Relaxed surfaces of Bi3Ga5O12 (Ia-3d)

Miller indices refer to the conventional cell with roughly a = 12.5 Å. A slab's termination, or an adsorbate's site, needn't be the most stable one. Unless it was free, the lattice is the bulk crystal's, which may come from another functional.

A (100) slab with Bi9Ga3O16 beyond the crystal's formula (Bi30Ga38O100), relaxed in r2SCAN:
168
Lattice="12.5338 0 0 0 12.5338 0 0 0 30.1273" pbc="T T F"
Bi 11.535 4.388 8.197
Bi 7.152 11.005 8.371
O 6.041 0.456 8.526
O 0.344 6.894 8.541
Bi 6.142 2.592 8.658
Bi 0.327 8.915 8.665
O 9.185 9.923 9.013
O 8.263 3.554 9.064
O 2.355 8.981 9.179
O 4.034 2.712 9.274
O 10.384 5.691 9.413
Bi 9.966 2.028 9.518
O 0.389 4.507 9.817
O 4.481 6.703 9.819
O 1.905 0.354 9.868
O 5.799 10.75 9.948
O 8.063 12.179 9.866
O 12.119 1.748 10.051
O 6.987 8.095 10.08
Ga 9.056 4.697 10.268
Ga 0.137 6.365 10.348
Bi 9.143 8.036 10.313
Ga 3.171 1.574 10.411
Bi 3.419 4.736 10.422
Ga 3.166 7.854 10.387
Bi 2.973 11.025 10.497
Ga 9.441 11.101 10.463
Ga 0.139 0.058 10.649
Ga 6.195 0.099 10.551
O 6.595 1.958 10.642
Ga 6.189 6.43 10.626
O 12.017 8.309 10.566
O 5.628 4.561 10.718
O 0.725 10.749 10.726
O 1.922 6.65 11.05
O 10.862 12.049 10.981
O 8.012 5.939 11.071
O 4.351 0.331 11.156
O 9.954 3.388 11.32
O 2.449 2.819 11.609
Bi 0.08 3.168 11.649
O 3.834 9.045 11.664
O 8.815 9.8 11.677
Bi 6.188 9.434 11.832
Ga 6.198 3.229 11.896
Ga 0.018 9.492 11.903
O 12.112 5.823 12.095
O 6.616 11.979 12.326
O 0.455 0.742 12.382
O 5.816 7.058 12.374
O 3.59 5.006 12.733
O 9.709 7.578 12.829
O 2.677 11.224 12.806
O 9.013 1.264 12.96
O 4.94 2.538 13.083
O 7.515 3.754 13.055
O 1.296 8.766 13.051
O 11.275 10.003 13.118
Ga 9.355 3.124 13.345
Ga 10.926 6.309 13.408
Bi 10.921 0.191 13.523
Ga 3.097 3.169 13.485
Bi 1.498 6.332 13.456
Ga 3.134 9.405 13.539
Ga 9.398 9.426 13.516
Ga 7.824 0.039 13.596
Ga 4.644 6.298 13.579
Bi 7.827 6.384 13.575
Ga 1.588 12.52 13.599
Bi 4.748 12.505 13.604
O 11.208 2.513 13.812
O 1.297 3.834 13.881
O 9.774 4.97 13.948
O 4.968 10.086 13.94
O 7.545 8.784 13.951
O 2.745 1.294 14.197
O 3.451 7.563 14.167
O 8.983 11.259 14.195
O 12.101 6.878 14.734
O 6.587 0.667 14.826
O 5.808 5.615 14.829
O 0.406 11.833 14.824
Ga 12.515 3.152 14.991
Bi 6.23 3.17 15.064
Ga 6.248 9.419 15.136
Bi 12.464 9.47 15.064
O 8.733 2.813 15.301
O 3.785 3.593 15.299
O 10.101 8.995 15.304
O 2.522 9.833 15.393
O 10.675 0.418 15.932
O 8.106 6.656 15.93
O 1.837 5.95 15.96
O 0.616 1.855 16.176
O 11.848 4.432 16.187
O 5.567 8.103 16.246
O 4.43 12.161 16.18
O 6.888 10.726 16.315
Ga 9.361 1.577 16.532
Bi 9.429 4.652 16.523
Ga 3.102 4.756 16.548
Ga 9.414 7.813 16.528
Ga 12.508 0.003 16.611
Bi 3.017 1.573 16.552
Ga 6.231 6.304 16.642
Ga 12.529 6.266 16.589
Bi 9.209 11.013 16.604
Bi 3.069 7.903 16.672
Ga 3.091 11.008 16.72
Ga 6.277 0.045 16.782
O 6.863 4.46 17.045
O 11.932 10.659 17.009
O 5.646 1.886 17.072
O 0.634 8.104 17.077
O 8.136 0.388 17.167
O 10.71 6.724 17.321
O 1.822 12.225 17.298
O 4.394 5.811 17.394
O 8.658 8.945 17.746
O 9.955 2.785 17.802
O 2.343 3.584 17.753
O 3.577 9.823 18.032
Ga 6.171 3.202 18.231
Ga 12.443 9.383 18.225
Bi 12.5 3.212 18.295
O 12.134 0.585 18.45
O 0.356 5.566 18.463
O 6.581 6.952 18.518
Bi 6.233 9.32 18.478
O 6.013 11.98 18.808
O 9.069 5.05 18.971
O 3.461 1.389 19.056
O 2.751 7.479 19.078
O 9.885 11.073 19.146
O 4.84 3.773 19.409
O 11.185 8.675 19.401
O 7.442 2.805 19.486
Ga 2.971 3.211 19.502
Ga 9.342 9.261 19.479
Ga 9.301 3.205 19.576
Bi 10.909 6.428 19.631
O 1.091 9.917 19.561
Bi 4.664 5.981 19.705
Ga 1.547 6.234 19.74
Ga 7.827 6.23 19.716
Ga 10.833 12.493 19.664
Bi 1.364 0.258 19.814
Ga 3.036 9.263 19.779
Ga 4.704 0.344 19.86
O 1.306 2.413 20.047
O 7.653 9.815 20.077
O 11.184 3.601 20.179
O 9.755 1.338 20.261
O 2.697 4.919 20.308
O 9.047 7.496 20.259
O 4.893 9.011 20.311
Bi 7.373 11.968 20.609
O 3.709 11.551 20.714
O 6.688 5.366 20.853
O 0.42 7.046 20.948
O 12.011 0.215 21.114
O 5.846 1.138 21.063
Bi 6.808 3.259 21.469
Bi 0.486 9.074 21.463
O 8.944 3.36 21.602
O 2.506 9.057 21.586
Bi 10.929 2.248 21.756
Bi 5.012 10.399 21.93

A (100) slab with Bi7Ga3O14 beyond the crystal's formula (Bi28Ga38O98, net moment 2 μB), relaxed in r2SCAN:
164
Lattice="12.5338 0 0 0 12.5338 0 0 0 30.1273" pbc="T T F"
Bi 11.778 5.033 8.097
Bi 6.263 2.747 8.591
O 0.084 6.867 8.592
Bi 0.109 9.148 8.846
O 8.379 3.287 9.08
O 4.041 2.7 9.235
O 10.198 5.611 9.245
O 2.193 8.873 9.215
O 10.059 9.598 9.183
O 1.819 0.399 9.842
O 0.294 4.588 9.831
O 4.503 6.671 9.844
O 8.07 12.138 9.897
O 11.772 1.759 10.049
O 7.051 8.033 10.101
O 5.498 10.807 10.069
Ga 9.048 4.535 10.224
Ga 9.396 10.896 10.271
Bi 9.422 1.428 10.41
Ga 3.125 1.579 10.367
Bi 3.453 4.638 10.39
Ga 3.152 7.821 10.362
Bi 9.249 7.878 10.38
Bi 3.201 11.03 10.428
Ga 0.062 0.099 10.531
Ga 0.238 6.431 10.538
O 0.456 10.721 10.541
O 6.619 1.825 10.584
Ga 6.211 6.369 10.626
Ga 6.289 12.441 10.573
O 12.079 8.212 10.713
O 5.587 4.49 10.829
O 10.669 12.105 10.879
O 7.982 5.771 11.012
O 4.342 0.348 11.058
O 1.981 6.596 11.118
O 10.014 3.551 11.535
O 2.498 2.837 11.6
Bi 12.367 3.19 11.588
O 3.804 9.047 11.622
Bi 6.23 9.428 11.64
O 8.746 9.736 11.625
Ga 6.206 3.101 11.895
Ga 0.007 9.559 11.928
O 12.084 5.72 12.169
O 0.372 0.627 12.324
O 5.843 7.009 12.378
O 6.642 11.937 12.366
O 8.983 1.29 12.728
O 2.717 11.245 12.749
O 3.551 4.989 12.821
O 9.761 7.585 12.849
O 4.957 2.481 13.108
O 7.515 3.664 13.061
O 1.274 8.876 13.082
O 11.233 10.079 13.11
Ga 9.373 3.168 13.403
Ga 3.105 3.124 13.45
Ga 10.928 6.298 13.482
Ga 3.134 9.402 13.48
Ga 9.383 9.427 13.478
Ga 1.601 12.515 13.522
Ga 7.876 0.044 13.555
Bi 11.035 0.09 13.597
Bi 1.54 6.134 13.566
Ga 4.663 6.272 13.568
Bi 7.781 6.442 13.621
Bi 4.759 12.446 13.629
O 11.223 2.495 13.823
O 1.3 3.848 13.92
O 7.573 8.746 13.983
O 4.941 10.097 13.952
O 9.778 4.983 14.098
O 2.717 1.292 14.164
O 3.47 7.552 14.165
O 8.991 11.252 14.187
O 6.682 0.645 14.84
O 5.859 5.63 14.821
O 12.097 6.92 14.782
O 0.379 11.888 14.776
Ga 12.508 3.153 15.027
Bi 6.255 3.146 15.064
Bi 0.024 9.376 15.064
Ga 6.247 9.426 15.101
O 8.756 2.718 15.287
O 3.77 3.541 15.306
O 2.48 9.837 15.345
O 10.046 9.022 15.351
O 10.682 0.409 15.94
O 1.849 5.93 15.962
O 8.109 6.683 15.964
O 4.417 12.157 16.029
O 0.655 1.828 16.145
O 11.837 4.46 16.175
O 5.552 8.1 16.207
O 6.905 10.711 16.304
Bi 2.958 1.62 16.506
Bi 9.489 4.642 16.499
Bi 9.31 10.899 16.53
Ga 12.507 0.017 16.649
Ga 9.356 1.524 16.572
Ga 3.128 4.738 16.559
Ga 12.532 6.267 16.647
Ga 9.419 7.8 16.605
Bi 3.266 7.86 16.561
Ga 3.103 11.006 16.645
Ga 6.232 0.027 16.724
Ga 6.276 6.295 16.677
O 6.919 4.443 17.019
O 0.525 8.126 17.045
O 11.855 10.701 17.017
O 5.737 1.885 17.066
O 4.412 5.849 17.306
O 1.816 12.173 17.278
O 8.11 0.417 17.399
O 10.689 6.683 17.378
O 2.392 3.558 17.749
O 9.997 2.758 17.762
O 8.773 9.028 17.803
O 3.681 9.85 17.958
Ga 6.299 3.195 18.232
Ga 12.375 9.393 18.199
O 12.198 0.654 18.502
Bi 12.507 3.17 18.487
O 0.354 5.597 18.505
O 6.563 6.902 18.527
Bi 6.21 9.568 18.539
O 5.849 11.92 18.592
O 2.805 7.419 19.009
O 3.629 1.418 19.116
O 9.052 5.058 19.069
O 9.829 11.265 19.248
O 4.91 3.814 19.298
O 1.188 9.856 19.414
O 7.575 2.781 19.543
Ga 3.032 3.19 19.501
Ga 9.493 3.111 19.555
O 11.213 8.945 19.586
Ga 2.97 9.163 19.589
Ga 9.301 9.339 19.597
Bi 1.522 0.152 19.747
Bi 4.762 5.947 19.737
Bi 10.905 6.199 19.699
Bi 7.973 12.512 19.718
Ga 1.579 6.248 19.766
Ga 7.822 6.275 19.76
Ga 11.038 0.004 19.856
Ga 4.865 0.352 19.903
O 1.368 2.349 20.026
O 11.127 3.902 20.059
O 7.641 10.163 20.078
O 9.796 1.33 20.23
O 2.729 4.898 20.283
O 9.001 7.581 20.286
O 4.813 9.106 20.297
O 6.7 5.359 20.892
O 0.527 7.207 20.912
O 3.789 11.736 20.882
O 12.336 11.875 20.944
O 6.114 1.021 21.047
Bi 0.252 9.291 21.281
Bi 6.653 3.137 21.537
O 2.533 9.317 21.536
Bi 4.367 10.157 22.03

A (100) slab with Bi7Ga3O16 beyond the crystal's formula (Bi28Ga38O100), relaxed in r2SCAN:
166
Lattice="12.5338 0 0 0 12.5338 0 0 0 30.1273" pbc="T T F"
Bi 10.926 5.711 7.777
O 9.44 7.088 7.934
O 0.027 6.852 8.478
Bi 0.179 9.071 8.797
Bi 6.269 3.163 8.875
O 8.386 3.688 9.124
O 2.241 8.881 9.135
O 9.921 9.734 9.129
O 4.016 2.781 9.244
O 10.742 5.473 9.841
O 4.461 6.646 9.837
O 1.851 0.386 9.87
Bi 9.152 7.894 9.915
O 6.971 8.037 9.918
O 8.061 12.22 9.908
O 0.824 4.496 10.04
O 11.817 1.72 10.068
O 5.537 10.806 10.077
Ga 3.154 1.602 10.338
Ga 3.144 7.838 10.339
Ga 9.325 10.941 10.348
Bi 9.542 1.46 10.424
Bi 3.057 4.715 10.42
Ga 0.073 6.246 10.419
Bi 3.209 11.043 10.434
O 6.632 1.868 10.541
Ga 9.184 4.623 10.471
Ga 0.089 0.056 10.555
O 5.874 4.445 10.551
Ga 6.198 6.395 10.559
O 12.063 8.155 10.636
O 0.466 10.696 10.562
Ga 6.297 12.457 10.586
O 10.642 12.132 10.904
O 4.381 0.371 10.997
O 1.906 6.648 11.041
O 8.099 5.969 11.052
O 2.439 2.786 11.622
Bi 0.003 3.166 11.577
O 10.001 3.459 11.649
O 3.776 9.05 11.606
Bi 6.285 9.438 11.616
O 8.647 9.776 11.636
Ga 6.241 3.136 11.905
Ga 12.512 9.469 11.888
O 12.139 5.717 12.237
O 0.393 0.63 12.334
O 5.855 6.923 12.327
O 6.642 11.907 12.363
O 8.974 1.27 12.719
O 3.546 4.975 12.743
O 2.732 11.242 12.746
O 9.748 7.548 12.933
O 4.957 2.562 13.07
O 7.528 3.707 13.063
O 1.257 8.833 13.077
O 11.226 10.011 13.082
Ga 9.389 9.401 13.427
Ga 7.889 0.01 13.546
Ga 3.099 3.132 13.473
Ga 9.381 3.117 13.462
Ga 4.651 6.255 13.539
Ga 10.942 6.289 13.508
Ga 3.13 9.377 13.45
Ga 1.621 12.516 13.527
Bi 11.062 0.131 13.644
Bi 1.495 6.197 13.552
Bi 7.833 6.466 13.557
Bi 4.769 12.402 13.674
O 11.216 2.43 13.936
O 1.297 3.846 13.914
O 7.558 8.725 13.943
O 4.95 10.095 13.925
O 9.806 4.956 14.13
O 3.497 7.558 14.142
O 2.74 1.294 14.164
O 9.013 11.229 14.175
O 6.689 0.638 14.817
O 5.803 5.604 14.834
O 12.129 6.91 14.805
O 0.387 11.888 14.771
Ga 12.529 3.149 15.048
Bi 6.174 3.226 15.064
Ga 6.251 9.405 15.079
Bi 12.529 9.405 15.064
O 8.762 2.711 15.311
O 3.797 3.598 15.294
O 2.491 9.806 15.322
O 10.046 9.013 15.356
O 10.705 0.388 15.952
O 1.843 5.903 15.985
O 8.106 6.661 15.964
O 4.444 12.128 15.997
O 0.675 1.842 16.184
O 11.839 4.45 16.202
O 5.554 8.103 16.213
O 6.97 10.718 16.191
Bi 9.532 4.631 16.453
Bi 9.27 10.872 16.483
Ga 9.39 1.511 16.582
Bi 2.934 1.567 16.57
Ga 3.145 4.75 16.589
Ga 9.418 7.779 16.6
Bi 3.203 7.905 16.575
Ga 3.112 10.992 16.619
Ga 0 0.012 16.7
Ga 6.284 0.019 16.665
Ga 0.024 6.271 16.677
Ga 6.268 6.302 16.654
O 11.923 10.708 17.045
O 5.693 1.873 17.064
O 6.838 4.443 17.057
O 0.567 8.143 17.051
O 1.852 12.186 17.194
O 8.13 0.426 17.409
O 4.425 5.854 17.385
O 10.692 6.668 17.381
O 10.027 2.758 17.764
O 2.477 3.545 17.8
O 8.771 9.008 17.793
O 3.683 9.795 17.89
Ga 6.264 3.159 18.223
Ga 12.465 9.423 18.239
O 12.158 0.753 18.491
Bi 12.496 3.116 18.511
O 0.35 5.624 18.521
O 6.614 6.961 18.506
O 5.941 11.933 18.478
Bi 6.234 9.397 18.55
O 3.431 1.302 19.075
O 9.03 5.019 19.13
O 2.752 7.494 19.086
O 9.802 11.292 19.223
Ga 9.478 3.104 19.541
O 1.245 9.871 19.492
O 7.532 2.768 19.586
Ga 3.005 3.203 19.568
O 4.956 3.526 19.576
O 11.238 8.934 19.566
Ga 9.344 9.311 19.572
Ga 4.777 0.216 19.657
Bi 10.892 6.191 19.693
Bi 4.685 6.343 19.707
Ga 3.154 9.327 19.708
Bi 7.941 12.392 19.704
Ga 10.993 0.076 19.78
Ga 7.798 6.246 19.789
Ga 1.562 6.256 19.789
O 11.128 3.863 20.05
O 4.905 8.577 20.088
O 7.68 10.117 20.059
Bi 1.507 0.249 20.213
O 9.714 1.34 20.219
O 1.364 2.429 20.209
O 2.754 4.939 20.291
O 9.014 7.549 20.257
O 3.927 11.192 20.287
O 6.62 5.384 20.884
O 5.712 1.015 21.004
O 0.519 7.16 20.992
O 12.2 12.013 20.999
Bi 6.238 3.131 21.252
Bi 0.33 9.222 21.33
O 2.548 9.374 21.65
O 2.312 12.494 22.194
Bi 3.689 11.008 22.35

A (100) slab with Bi7Ga3O16 beyond the crystal's formula (Bi28Ga38O100, net moment 2 μB), relaxed in r2SCAN:
166
Lattice="12.5338 0 0 0 12.5338 0 0 0 30.1273" pbc="T T F"
Bi 10.908 5.719 7.785
O 9.382 7.066 7.966
O 0.011 6.86 8.463
Bi 0.186 9.07 8.796
Bi 6.26 3.148 8.869
O 8.407 3.663 9.122
O 2.239 8.877 9.125
O 9.885 9.703 9.134
O 4.062 2.733 9.224
O 10.739 5.494 9.844
O 4.454 6.658 9.823
O 1.859 0.389 9.873
Bi 9.082 7.88 9.921
O 6.948 8.049 9.897
O 8.058 12.205 9.909
O 0.802 4.502 10.027
O 11.814 1.71 10.062
O 5.531 10.805 10.085
Ga 3.171 1.602 10.339
Ga 3.142 7.841 10.335
Bi 9.537 1.455 10.421
Bi 3.039 4.724 10.402
Ga 0.066 6.25 10.421
Ga 9.314 10.929 10.367
Bi 3.203 11.051 10.436
O 6.639 1.863 10.546
O 5.905 4.452 10.542
Ga 9.193 4.614 10.457
Ga 6.172 6.404 10.543
Ga 0.093 0.055 10.552
O 12.063 8.158 10.631
O 0.47 10.695 10.56
Ga 6.297 12.453 10.591
O 10.64 12.115 10.893
O 4.384 0.364 11.018
O 8.131 6.015 10.981
O 1.904 6.646 11.03
O 2.441 2.78 11.616
Bi 0.005 3.166 11.564
O 3.779 9.045 11.609
Bi 6.251 9.446 11.637
O 8.649 9.737 11.632
O 10.002 3.465 11.65
Ga 6.246 3.14 11.9
Ga 12.511 9.468 11.887
O 12.14 5.72 12.24
O 0.391 0.622 12.334
O 5.863 6.914 12.32
O 6.65 11.891 12.365
O 8.974 1.27 12.721
O 3.544 4.979 12.736
O 2.735 11.241 12.749
O 9.747 7.543 12.935
O 4.959 2.569 13.065
O 7.533 3.717 13.055
O 1.258 8.833 13.074
O 11.227 10.008 13.081
Ga 9.395 9.393 13.431
Ga 7.891 0.009 13.55
Ga 3.101 3.141 13.459
Ga 9.38 3.12 13.461
Ga 4.652 6.254 13.532
Ga 10.941 6.286 13.51
Ga 3.126 9.373 13.452
Ga 1.621 12.513 13.525
Bi 11.064 0.134 13.646
Bi 1.496 6.193 13.553
Bi 7.828 6.478 13.595
Bi 4.772 12.402 13.671
O 11.211 2.429 13.94
O 1.298 3.85 13.911
O 4.956 10.091 13.917
O 7.558 8.72 13.958
O 9.808 4.955 14.141
O 3.503 7.558 14.142
O 2.738 1.297 14.165
O 9.014 11.223 14.17
O 6.69 0.643 14.815
O 5.805 5.609 14.834
O 12.129 6.906 14.808
O 0.39 11.887 14.772
Ga 12.528 3.153 15.039
Bi 6.176 3.225 15.064
Ga 6.248 9.406 15.088
Bi 12.531 9.403 15.064
O 8.758 2.71 15.312
O 3.791 3.596 15.293
O 2.495 9.805 15.319
O 10.047 9.01 15.356
O 10.711 0.387 15.957
O 1.843 5.897 15.986
O 8.103 6.662 15.962
O 4.445 12.126 15.987
O 0.68 1.843 16.169
O 11.843 4.444 16.211
O 5.551 8.102 16.216
O 6.972 10.724 16.187
Bi 2.922 1.572 16.532
Bi 9.532 4.629 16.457
Bi 9.267 10.871 16.481
Ga 9.392 1.51 16.578
Ga 3.147 4.749 16.595
Ga 9.421 7.779 16.602
Bi 3.208 7.904 16.574
Ga 3.115 10.993 16.618
Ga 0.007 0.006 16.697
Ga 6.281 0.02 16.666
Ga 0.027 6.274 16.676
Ga 6.259 6.3 16.668
O 11.926 10.707 17.047
O 5.684 1.868 17.072
O 6.832 4.441 17.062
O 0.567 8.142 17.054
O 1.857 12.187 17.192
O 8.131 0.427 17.406
O 4.421 5.856 17.391
O 10.693 6.666 17.378
O 10.043 2.75 17.762
O 2.487 3.537 17.808
O 8.778 9.009 17.793
O 3.68 9.795 17.888
Ga 6.261 3.155 18.227
Ga 12.466 9.423 18.241
O 12.197 0.751 18.496
Bi 12.488 3.149 18.49
O 0.356 5.621 18.518
O 6.62 6.959 18.512
O 5.935 11.933 18.477
Bi 6.235 9.395 18.563
O 3.385 1.27 19.147
O 9.036 5.017 19.109
O 2.754 7.497 19.097
O 9.819 11.294 19.234
Ga 9.481 3.103 19.537
O 1.243 9.871 19.497
O 7.538 2.761 19.582
Ga 2.997 3.228 19.585
O 4.948 3.495 19.585
O 11.239 8.93 19.567
Ga 9.345 9.308 19.575
Ga 4.787 0.207 19.67
Bi 10.883 6.197 19.692
Bi 4.677 6.361 19.725
Ga 3.15 9.334 19.706
Bi 7.946 12.397 19.706
Ga 11.005 0.086 19.761
Ga 7.798 6.23 19.788
Ga 1.559 6.258 19.793
O 11.129 3.869 20.042
O 4.898 8.598 20.1
O 7.69 10.12 20.065
Bi 1.52 0.319 20.207
O 9.729 1.342 20.218
O 1.352 2.452 20.231
O 2.742 4.946 20.305
O 9.011 7.541 20.254
O 3.906 11.195 20.283
O 6.668 5.339 20.903
O 5.737 0.994 21.005
O 0.524 7.161 21.003
O 12.231 12.049 20.993
Bi 6.252 3.14 21.258
Bi 0.33 9.215 21.331
O 2.54 9.389 21.664
O 2.335 0.019 22.162
Bi 3.682 11.026 22.342
